Relaxed structures from a DFT study of Ti on Ga's site at the threading screw (c-type) dislocation in GaN (P63mc)

They can include metastable forms and reference structures, such as a clean host or a free molecule. Learned potentials proposed many of the starting structures, and made any amorphous part.

The defect in the dipole's cell (Ga335N336Ti, charge +1), relaxed in r2SCAN:
672
Lattice="17.5781 -19.2567 2.5678 20.6375 19.2567 -2.5087 0 0 10.3674" pbc="T T T"
N 15.379 13.302 -1.392
N 16.967 10.535 -1.34
N 23.313 10.563 -1.305
N 24.895 13.329 -1.295
N 20.139 10.553 -1.244
N 18.545 13.315 -1.191
N 21.721 13.325 -1.164
N 20.114 16.085 -0.951
N 23.291 16.094 -0.995
Ga 13.75 8.697 -0.918
Ga 26.521 8.733 -0.889
Ga 15.346 11.45 -0.801
Ga 15.344 5.949 -0.659
Ga 24.921 5.992 -0.672
Ga 16.941 8.702 -0.684
Ga 23.328 8.731 -0.667
Ga 24.925 11.479 -0.735
Ga 20.134 8.719 -0.598
Ga 18.535 11.459 -0.62
Ga 21.73 11.471 -0.599
Ga 16.934 14.206 -0.574
Ga 18.54 5.964 -0.508
Ga 21.73 5.981 -0.508
Ga 20.127 14.212 -0.463
Ga 23.321 14.223 -0.513
N 4.248 3.241 -0.255
Ga 16.952 3.213 -0.326
Ga 20.142 3.226 -0.273
Ga 23.326 3.248 -0.336
Ga 18.518 16.954 -0.243
Ga 21.705 16.964 -0.229
Ga 12.197 0.462 0.017
Ga 15.384 0.467 -0.009
Ga 18.567 0.471 0.007
Ga 21.736 0.484 0.022
Ga 24.881 0.519 0.006
N 32.794 3.211 0.025
N 7.495 3.23 0.055
N 9.263 0.388 0.231
Ga 2.635 2.288 0.227
Ga 5.829 2.287 0.349
Ga 23.381 -2.264 0.392
Ga 34.481 2.25 0.382
N 28.252 -3.166 0.497
Ga 13.825 -2.282 0.479
N 9.053 5.95 0.5
N 31.235 5.981 0.473
Ga 26.564 -2.239 0.628
N 29.752 3.213 0.6
Ti 31.276 2.17 0.657
N 10.621 8.704 0.694
N 29.657 8.733 0.732
Ga 24.979 -5.019 0.789
N 8.947 -3.144 0.771
N 10.74 3.214 0.805
N 7.429 -5.924 0.915
Ga 12.244 -5.02 0.904
Ga 10.633 -2.241 0.934
Ga 9.051 2.385 0.869
Ga 7.395 5.031 0.869
Ga 32.875 5.045 0.855
N 28.072 5.956 0.929
N 12.222 5.944 0.97
N 13.793 8.697 1.038
Ga 10.651 -7.765 1.137
Ga 26.568 -7.786 1.082
N 31.377 -3.163 1.148
Ga 8.986 7.777 1.148
N 26.489 8.728 1.067
Ga 28.15 -5.005 1.193
N 15.391 11.442 1.152
N 24.9 11.496 1.22
N 5.812 -3.163 1.31
Ga 29.724 5.043 1.302
N 15.372 5.92 1.298
N 24.908 5.954 1.284
N 16.965 8.688 1.27
N 23.315 8.721 1.287
N 18.553 11.466 1.333
Ga 29.739 -7.793 1.446
Ga 9.063 -4.981 1.358
N 13.8 3.137 1.436
N 26.504 3.177 1.354
Ga 10.583 5.023 1.388
N 18.553 5.934 1.447
N 21.731 5.949 1.446
N 20.139 8.708 1.356
N 21.726 11.481 1.354
N 16.974 14.229 1.379
N 23.308 14.253 1.442
Ga 7.477 -7.766 1.494
N 34.517 -3.168 1.516
Ga 29.733 -2.213 1.543
Ga 12.164 7.785 1.535
Ga 28.118 7.807 1.541
N 20.137 14.238 1.49
N 16.972 3.166 1.631
N 23.332 3.186 1.622
Ga 13.757 10.533 1.646
Ga 31.326 -5.04 1.684
N 7.161 -0.37 1.658
N 28.259 0.352 1.73
N 20.153 3.18 1.683
Ga 26.524 10.568 1.713
N 18.545 16.995 1.71
N 21.711 17.003 1.726
Ga 5.876 -5.029 1.78
N 1.021 -0.409 1.849
N 4.162 -0.39 1.801
Ga 26.53 5.064 1.826
Ga 15.347 7.781 1.838
Ga 24.93 7.814 1.849
Ga 15.37 13.253 1.839
Ga 7.396 -2.251 1.884
N 32.875 -0.368 1.861
N 36.064 -0.411 1.917
N 15.414 0.395 1.947
Ga 13.751 5.026 1.866
Ga 16.951 10.526 1.89
Ga 23.334 10.562 1.925
Ga 24.929 13.32 1.932
N 12.25 0.289 1.973
N 18.589 0.419 1.963
N 21.775 0.427 1.98
N 24.977 0.417 1.973
Ga 28.027 2.234 1.95
Ga 18.544 7.791 1.997
Ga 21.737 7.807 2.002
Ga 20.139 10.548 1.986
Ga 18.543 13.287 2.038
Ga 32.903 -2.3 2.148
N 29.553 -0.274 2.056
Ga 12.229 2.219 2.051
Ga 16.948 5.041 2.097
Ga 23.334 5.065 2.091
Ga 21.734 13.303 2.065
N 18.609 -16.023 2.246
Ga 4.249 -2.278 2.183
N 2.618 2.352 2.183
Ga 20.143 5.053 2.165
Ga 23.323 16.058 2.232
N 15.395 -16.03 2.301
N 17.017 -2.336 2.278
N 20.209 -2.325 2.265
Ga 8.804 0.343 2.305
Ga 15.379 2.288 2.316
Ga 24.915 2.313 2.304
N 34.442 2.341 2.339
N 5.804 2.381 2.298
Ga 20.128 16.041 2.277
N 13.837 -2.361 2.431
N 23.413 -2.321 2.352
Ga 18.56 2.3 2.399
Ga 21.743 2.31 2.403
N 17 -13.29 2.499
N 20.211 -13.284 2.507
N 18.614 -5.071 2.484
N 21.813 -5.063 2.537
N 18.608 -10.549 2.603
N 17.011 -7.813 2.627
N 20.213 -7.807 2.616
N 15.419 -5.08 2.581
N 26.644 -2.346 2.608
Ga 2.602 0.462 2.585
Ga 5.717 0.475 2.579
N 31.224 2.409 2.598
N 13.79 -13.291 2.651
N 23.426 -13.289 2.688
N 15.404 -10.553 2.68
N 21.816 -10.546 2.682
N 25.01 -5.052 2.745
Ga 17.003 -0.453 2.7
Ga 20.178 -0.446 2.707
Ga 23.361 -0.435 2.743
Ga 34.49 0.437 2.688
Ga 31.379 0.508 2.724
Ga 37.658 0.452 2.663
Ga 17.021 -16.976 2.798
N 13.814 -7.814 2.791
N 23.414 -7.801 2.756
Ga 13.845 -0.459 2.75
Ga 26.549 -0.449 2.783
N 8.964 2.27 2.824
N 7.423 5.061 2.823
N 32.845 5.074 2.805
N 25.017 -10.551 2.915
N 12.203 -10.534 2.906
N 12.232 -5.09 2.856
N 10.678 -2.422 2.894
N 26.603 -7.799 3.038
Ga 18.614 -3.201 2.979
Ga 21.799 -3.192 3.02
Ga 4.204 3.213 2.972
Ga 15.421 -14.225 3.123
Ga 18.61 -14.221 3.056
Ga 21.795 -14.22 3.143
N 10.61 -7.77 3.094
Ga 15.443 -3.209 3.065
Ga 10.716 -0.534 3.103
N 9.033 7.767 3.106
Ga 17.018 -11.47 3.234
Ga 20.203 -11.466 3.237
Ga 17.027 -5.96 3.202
Ga 20.208 -5.952 3.183
N 28.202 -5.063 3.151
Ga 24.994 -3.175 3.199
Ga 32.887 3.203 3.223
Ga 15.432 -8.717 3.338
Ga 18.615 -8.712 3.254
Ga 21.797 -8.708 3.322
Ga 23.389 -5.946 3.314
N 9.01 -4.991 3.319
Ga 7.379 3.18 3.267
N 10.628 4.971 3.35
N 29.635 5.019 3.261
Ga 13.831 -11.463 3.385
Ga 23.385 -11.468 3.4
N 29.787 -7.799 3.403
Ga 13.854 -5.971 3.38
Ga 12.302 -3.239 3.361
Ga 24.975 -8.713 3.538
N 7.433 -7.754 3.451
N 29.926 -2.479 3.487
N 12.205 7.752 3.493
N 28.071 7.793 3.498
Ga 12.242 -8.697 3.566
Ga 26.556 -5.956 3.611
N 31.416 -5.085 3.633
N 13.792 10.528 3.602
Ga 10.655 -11.449 3.679
Ga 10.655 -5.93 3.722
N 5.844 -4.98 3.738
Ga 28.189 -3.242 3.72
Ga 8.98 5.925 3.724
Ga 31.292 5.95 3.699
N 26.489 10.564 3.668
N 7.428 -2.171 3.842
N 13.797 4.986 3.824
N 26.462 5.038 3.78
N 15.378 7.764 3.794
N 24.897 7.803 3.803
N 16.967 10.535 3.844
N 15.379 13.301 3.791
Ga 9.064 -8.688 3.897
Ga 28.15 -8.716 3.87
N 27.944 2.245 3.863
Ga 29.591 3.236 3.932
N 18.554 7.78 3.949
Ga 10.573 8.697 3.922
N 20.139 10.553 3.939
N 23.314 10.563 3.878
N 24.895 13.329 3.888
Ga 29.75 -5.973 4.036
Ga 9.079 -3.163 3.975
N 12.243 2.176 3.996
Ga 10.566 3.137 3.997
N 23.306 5.04 4.043
N 21.726 7.796 3.955
Ga 29.703 8.725 3.96
N 18.545 13.314 3.992
N 21.721 13.325 4.02
Ga 7.478 -5.927 4.142
N 32.982 -2.259 4.097
N 4.253 -2.232 4.139
Ga 29.713 -0.706 4.135
N 16.968 5.012 4.051
N 20.14 5.028 4.118
Ga 12.154 5.93 4.197
Ga 28.097 5.981 4.162
N 20.113 16.085 4.233
N 23.291 16.094 4.189
N 15.383 2.247 4.27
N 24.867 2.283 4.252
Ga 13.75 8.696 4.266
Ga 26.52 8.733 4.295
Ga 31.391 -3.309 4.398
N 18.558 2.265 4.353
N 21.725 2.276 4.357
Ga 15.346 11.449 4.383
Ga 24.925 11.479 4.449
Ga 5.896 -3.174 4.535
N 2.642 0.502 4.537
N 5.847 0.536 4.512
Ga 15.343 5.949 4.525
Ga 24.915 5.993 4.513
Ga 16.941 8.702 4.499
Ga 23.327 8.731 4.517
N 34.492 0.482 4.64
N 37.67 0.491 4.617
Ga 26.478 3.264 4.604
Ga 20.134 8.719 4.586
Ga 18.536 11.459 4.563
Ga 21.73 11.471 4.585
Ga 16.934 14.205 4.608
Ga 34.523 -3.23 4.741
N 13.777 -0.509 4.707
N 16.977 -0.491 4.655
N 20.157 -0.482 4.661
N 23.311 -0.478 4.695
N 26.391 -0.484 4.736
N 31.31 0.427 4.652
Ga 13.742 3.199 4.659
Ga 18.539 5.964 4.676
Ga 21.728 5.981 4.676
Ga 20.127 14.212 4.721
Ga 23.321 14.223 4.671
N 17.003 -16.918 4.754
N 18.6 -3.227 4.934
Ga 7.506 -0.402 4.897
N 4.248 3.241 4.929
Ga 16.951 3.213 4.858
Ga 20.137 3.227 4.911
Ga 23.312 3.248 4.854
Ga 18.517 16.953 4.94
N 18.603 -14.175 5.01
N 15.393 -3.232 5.021
N 21.805 -3.223 4.976
Ga 4.258 -0.448 5.035
Ga 27.997 0.488 4.965
Ga 21.704 16.964 4.955
N 15.402 -14.182 5.078
N 21.801 -14.166 5.096
N 20.213 -5.964 5.137
Ga 1.058 -0.462 5.078
Ga 32.899 -0.508 5.084
Ga 36.09 -0.478 5.144
N 10.464 -0.406 5.084
N 17.005 -11.443 5.187
N 20.209 -11.438 5.19
N 18.61 -8.704 5.207
N 17.006 -5.967 5.156
N 25.015 -3.22 5.159
Ga 12.197 0.462 5.201
Ga 15.383 0.467 5.175
Ga 18.564 0.471 5.191
Ga 21.731 0.483 5.207
Ga 24.867 0.513 5.198
N 7.495 3.23 5.239
N 32.808 3.206 5.178
N 13.803 -11.445 5.339
N 15.404 -8.706 5.293
N 21.816 -8.704 5.276
N 13.796 -5.963 5.337
N 23.42 -5.964 5.27
N 12.167 -3.205 5.324
N 23.412 -11.448 5.354
N 9.263 0.388 5.415
Ga 2.635 2.288 5.411
Ga 15.424 -16.059 5.529
Ga 18.605 -16.049 5.475
N 12.199 -8.702 5.523
N 25.017 -8.717 5.495
Ga 17.006 -2.284 5.507
Ga 20.192 -2.28 5.493
Ga 5.829 2.287 5.532
N 10.607 -11.465 5.636
N 26.62 -5.958 5.57
Ga 23.377 -2.267 5.577
Ga 34.466 2.257 5.563
Ga 17.015 -13.301 5.728
Ga 20.196 -13.295 5.736
N 10.59 -5.934 5.681
Ga 18.61 -5.035 5.714
N 28.245 -3.173 5.679
Ga 13.824 -2.282 5.663
N 9.053 5.95 5.683
N 31.231 5.966 5.654
Ga 18.609 -10.543 5.833
N 28.199 -8.727 5.827
Ga 20.205 -7.788 5.846
Ga 15.426 -5.037 5.812
Ga 21.796 -5.031 5.766
Ga 26.554 -2.253 5.82
Ga 31.261 2.242 5.831
Ga 13.837 -13.299 5.88
Ga 23.378 -13.302 5.914
Ga 15.426 -10.545 5.911
Ga 21.794 -10.543 5.911
N 9.02 -8.699 5.854
Ga 17.019 -7.79 5.858
N 29.589 3.213 5.86
N 10.62 8.704 5.878
N 29.656 8.731 5.916
Ga 13.834 -7.788 6.022
Ga 23.39 -7.789 5.985
N 29.792 -5.954 5.992
Ga 24.976 -5.024 5.974
N 8.947 -3.145 5.955
N 10.74 3.213 5.989
Ga 32.873 5.021 6.03
Ga 24.98 -10.555 6.143
Ga 12.24 -10.54 6.134
N 7.429 -5.924 6.098
Ga 12.243 -5.02 6.088
Ga 10.633 -2.242 6.117
Ga 9.051 2.385 6.053
Ga 7.395 5.031 6.053
N 28.065 5.966 6.114
N 12.222 5.944 6.153
N 13.793 8.696 6.221
Ga 10.65 -7.766 6.321
Ga 26.567 -7.788 6.266
N 31.377 -3.167 6.329
Ga 8.986 7.777 6.332
N 26.486 8.732 6.251
N 15.391 11.44 6.336
Ga 28.148 -5.01 6.377
N 24.9 11.497 6.404
Ga 9.062 -4.981 6.542
N 5.812 -3.163 6.494
Ga 29.715 5.041 6.5
N 15.372 5.92 6.481
N 24.904 5.956 6.467
N 16.965 8.687 6.453
N 20.139 8.707 6.539
N 23.314 8.722 6.471
N 18.553 11.465 6.517
N 21.725 11.481 6.538
Ga 29.739 -7.795 6.63
N 13.8 3.137 6.62
N 26.493 3.177 6.552
Ga 10.583 5.023 6.572
N 18.552 5.933 6.631
N 21.73 5.949 6.63
N 16.976 14.224 6.562
N 23.308 14.253 6.625
Ga 7.477 -7.767 6.678
N 34.517 -3.17 6.698
Ga 29.726 -2.223 6.723
Ga 12.164 7.784 6.719
Ga 28.115 7.811 6.727
N 20.137 14.238 6.674
N 7.161 -0.37 6.841
N 16.972 3.166 6.815
N 23.331 3.185 6.809
Ga 13.757 10.533 6.829
Ga 31.326 -5.042 6.867
N 28.242 0.366 6.929
N 20.153 3.18 6.867
Ga 26.523 10.57 6.897
N 18.544 16.994 6.894
N 21.711 17.003 6.909
Ga 5.876 -5.029 6.964
N 1.021 -0.409 7.033
N 4.162 -0.39 6.985
Ga 26.526 5.065 7.011
Ga 15.347 7.781 7.022
Ga 24.929 7.815 7.033
Ga 15.371 13.251 7.022
Ga 7.396 -2.251 7.067
N 32.874 -0.38 7.051
N 36.064 -0.411 7.102
N 15.413 0.395 7.131
N 18.588 0.419 7.147
Ga 28.117 2.299 7.057
Ga 13.751 5.026 7.05
Ga 16.951 10.525 7.074
Ga 23.333 10.562 7.108
Ga 24.929 13.321 7.116
N 29.536 -0.288 7.24
N 12.25 0.289 7.157
N 21.773 0.427 7.164
N 24.974 0.418 7.159
Ga 12.229 2.219 7.235
Ga 18.544 7.791 7.18
Ga 21.736 7.807 7.186
Ga 20.14 10.547 7.17
Ga 18.544 13.285 7.222
Ga 21.734 13.303 7.249
Ga 32.901 -2.305 7.332
Ga 16.948 5.041 7.281
Ga 20.142 5.053 7.349
Ga 23.333 5.064 7.275
N 18.609 -16.023 7.43
Ga 4.249 -2.278 7.367
N 20.209 -2.325 7.449
N 2.619 2.352 7.367
Ga 23.322 16.058 7.416
N 15.395 -16.031 7.486
N 17.017 -2.337 7.462
N 23.412 -2.321 7.535
Ga 8.804 0.343 7.489
Ga 15.379 2.288 7.5
Ga 24.929 2.317 7.486
N 34.449 2.34 7.526
N 5.805 2.381 7.482
Ga 20.129 16.041 7.461
N 13.836 -2.361 7.614
Ga 18.56 2.3 7.583
Ga 21.745 2.31 7.588
N 17 -13.29 7.683
N 20.212 -13.284 7.69
N 18.614 -5.071 7.668
N 21.812 -5.062 7.72
N 13.788 -13.294 7.836
N 18.608 -10.549 7.787
N 17.011 -7.813 7.811
N 20.213 -7.807 7.799
N 15.419 -5.08 7.765
N 26.643 -2.339 7.796
Ga 2.602 0.462 7.768
Ga 5.717 0.475 7.763
Ga 37.658 0.451 7.847
N 31.258 2.404 7.826
N 23.425 -13.289 7.872
N 15.402 -10.554 7.864
N 21.816 -10.546 7.865
N 23.414 -7.801 7.94
N 25.01 -5.05 7.929
Ga 13.844 -0.459 7.934
Ga 17.003 -0.453 7.884
Ga 20.178 -0.445 7.891
Ga 23.363 -0.433 7.926
Ga 34.484 0.435 7.868
Ga 31.355 0.514 7.86
Ga 17.02 -16.976 7.981
N 13.813 -7.816 7.975
N 12.232 -5.091 8.04
Ga 26.564 -0.433 7.958
N 8.965 2.27 8.008
N 7.423 5.061 8.007
N 32.851 5.072 7.992
N 25.017 -10.551 8.099
N 12.201 -10.537 8.09
N 10.678 -2.422 8.077
Ga 18.61 -14.221 8.239
N 26.602 -7.8 8.222
Ga 15.443 -3.209 8.249
Ga 18.614 -3.202 8.163
Ga 21.799 -3.191 8.203
Ga 4.205 3.213 8.155
Ga 15.421 -14.227 8.306
Ga 21.795 -14.22 8.327
N 10.61 -7.771 8.278
N 28.199 -5.067 8.335
Ga 10.716 -0.535 8.287
N 9.033 7.767 8.29
Ga 17.018 -11.47 8.417
Ga 20.203 -11.465 8.42
Ga 18.614 -8.712 8.438
Ga 17.027 -5.961 8.386
Ga 20.207 -5.952 8.366
Ga 24.995 -3.172 8.383
Ga 32.899 3.198 8.397
Ga 15.431 -8.718 8.522
Ga 21.797 -8.708 8.506
Ga 23.389 -5.945 8.498
N 9.009 -4.991 8.503
Ga 12.302 -3.239 8.544
Ga 7.379 3.18 8.451
N 10.628 4.971 8.534
N 29.646 5.045 8.454
Ga 13.83 -11.467 8.568
Ga 23.385 -11.468 8.584
N 7.433 -7.754 8.635
N 29.786 -7.801 8.587
Ga 13.854 -5.972 8.564
Ga 12.241 -8.7 8.75
Ga 24.974 -8.714 8.722
N 29.924 -2.499 8.661
N 12.205 7.753 8.677
N 28.072 7.796 8.684
Ga 26.554 -5.957 8.795
N 31.416 -5.091 8.816
N 13.791 10.529 8.785
Ga 10.654 -11.458 8.86
Ga 10.655 -5.93 8.906
N 5.844 -4.98 8.922
Ga 28.185 -3.246 8.903
Ga 8.981 5.925 8.908
Ga 31.299 5.961 8.881
N 26.489 10.565 8.852
N 7.428 -2.171 9.026
N 28.012 2.289 9.02
Ga 29.714 3.214 9
N 13.797 4.986 9.008
N 26.467 5.047 8.963
N 15.378 7.764 8.977
N 24.898 7.804 8.987
Ga 9.064 -8.689 9.081
Ga 28.15 -8.717 9.053
N 18.554 7.78 9.133
N 21.726 7.796 9.139
Ga 10.573 8.697 9.105
Ga 29.705 8.727 9.142
Ga 29.749 -5.975 9.219
Ga 9.079 -3.163 9.159
N 12.243 2.176 9.18
Ga 10.567 3.138 9.181
N 16.968 5.012 9.235
N 23.309 5.042 9.227
Ga 7.478 -5.927 9.325
N 32.985 -2.277 9.28
N 4.253 -2.232 9.322
Ga 29.713 -0.726 9.297
N 20.142 5.028 9.302
Ga 28.111 5.977 9.338
N 24.89 2.292 9.437
Ga 12.155 5.931 9.381
N 15.385 2.247 9.454
N 18.561 2.266 9.537
N 21.734 2.278 9.541
Ga 31.388 -3.316 9.582
Ga 5.896 -3.174 9.719
N 2.642 0.502 9.721
N 5.847 0.536 9.696
N 16.979 -0.49 9.838
N 20.161 -0.481 9.845
N 31.296 0.387 9.819
N 34.485 0.479 9.823
N 37.668 0.491 9.801
Ga 13.743 3.199 9.843
Ga 26.523 3.263 9.758
N 17.007 -16.918 9.938
Ga 34.526 -3.238 9.926
N 13.777 -0.508 9.89
N 23.32 -0.474 9.879
N 26.414 -0.462 9.916
N 18.602 -3.226 10.118
Ga 7.506 -0.402 10.08
Ga 28.026 0.524 10.114
N 18.604 -14.175 10.194
N 15.394 -3.231 10.205
N 21.808 -3.22 10.16
Ga 32.892 -0.529 10.248
Ga 4.258 -0.448 10.218
N 15.405 -14.182 10.261
N 21.802 -14.166 10.28
N 17.007 -5.967 10.34
N 20.214 -5.963 10.321
N 25.021 -3.212 10.343
Ga 1.057 -0.462 10.261
Ga 36.087 -0.48 10.326
N 10.464 -0.405 10.267
N 17.006 -11.443 10.371
N 20.209 -11.437 10.374
N 18.611 -8.703 10.391
N 13.805 -11.444 10.523
N 23.412 -11.448 10.538
N 15.405 -8.705 10.476
N 21.817 -8.703 10.46
N 13.797 -5.961 10.52
N 23.422 -5.961 10.454
N 12.167 -3.205 10.508
Ga 15.428 -16.059 10.709
Ga 18.606 -16.049 10.658
N 12.201 -8.699 10.706
N 25.018 -8.716 10.679
Ga 17.007 -2.283 10.691
Ga 20.194 -2.279 10.676
N 10.612 -11.457 10.816
N 26.622 -5.955 10.754
Ga 17.017 -13.3 10.911
Ga 20.197 -13.294 10.919
N 10.591 -5.933 10.865
Ga 18.611 -5.034 10.898
Ga 21.798 -5.029 10.949
Ga 18.61 -10.543 11.017
N 9.021 -8.697 11.037
N 28.199 -8.726 11.011
Ga 17.02 -7.79 11.042
Ga 20.206 -7.787 11.029
Ga 15.427 -5.036 10.995
Ga 13.84 -13.298 11.06
Ga 23.379 -13.301 11.098
Ga 15.427 -10.544 11.094
Ga 21.795 -10.542 11.095
Ga 13.835 -7.787 11.205
Ga 23.391 -7.787 11.169
N 29.792 -5.952 11.176
Ga 24.98 -10.554 11.326
Ga 12.244 -10.537 11.317
